Relaxed surfaces of Cd4TeS3 (R3m)

Miller indices refer to the conventional cell with roughly a = 4.3 Å, c = 42.4 Å. A slab's termination, or an adsorbate's site, needn't be the most stable one. Unless it was free, the lattice is the bulk crystal's, which may come from another functional.

A (11-20) slab (32 Cd, 24 S and 8 Te atoms), relaxed in r2SCAN+rVV10 with the first 16 atoms held:
64
Lattice="7.3591 0 0 2.453 13.9223 0 0 0 29.2507" pbc="T T F"
Cd 3.68 0.005 13.563
S 3.68 2.523 13.563
Cd 6.133 3.276 13.563
S 6.133 5.815 13.563
Cd 1.227 6.572 13.563
S 8.586 9.111 13.563
Cd 3.68 9.88 13.563
Te 3.68 12.692 13.563
Cd 7.359 0.005 15.688
S 7.359 2.523 15.688
Cd 2.453 3.276 15.688
S 2.453 5.815 15.688
Cd 4.906 6.572 15.688
S 4.906 9.111 15.688
Cd 7.359 9.88 15.688
Te 7.359 12.692 15.688
Te 7.154 12.772 6.423
S 7.239 2.631 7.166
Cd 6.902 0.196 7.312
S 2.395 5.902 7.269
S 4.9 9.197 7.268
Cd 2.082 3.528 7.83
Cd 7.065 10.331 7.752
Cd 4.589 6.839 7.883
Cd 6.193 13.82 8.843
Te 3.625 12.78 9.072
Cd 6.111 3.248 9.333
Cd 1.194 6.681 9.342
Cd 3.662 9.971 9.316
S 3.689 2.406 9.38
S 8.571 9.226 9.435
S 6.161 5.79 9.507
Te 7.264 12.802 11.25
Cd 2.473 13.862 11.363
S 7.355 2.474 11.465
Cd 2.434 3.247 11.47
S 2.435 5.803 11.453
Cd 4.852 6.621 11.537
S 4.887 9.164 11.454
Cd 7.32 9.998 11.545
Cd 1.172 6.621 17.714
Cd 3.641 9.998 17.706
S 3.676 2.474 17.786
Cd 6.113 3.247 17.78
S 6.115 5.803 17.798
S 8.567 9.164 17.797
Cd 6.153 13.862 17.887
Te 3.584 12.802 18
S 2.481 5.79 19.744
S 4.891 9.226 19.816
S 7.369 2.406 19.871
Cd 2.431 3.248 19.918
Cd 4.874 6.681 19.909
Cd 7.342 9.971 19.935
Te 7.304 12.78 20.179
Cd 2.513 13.82 20.408
Cd 5.761 3.528 21.42
Cd 8.268 6.839 21.368
Cd 3.386 10.331 21.499
Cd 3.223 0.196 21.939
S 6.074 5.902 21.982
S 8.58 9.197 21.982
S 3.559 2.631 22.084
Te 3.475 12.772 22.828
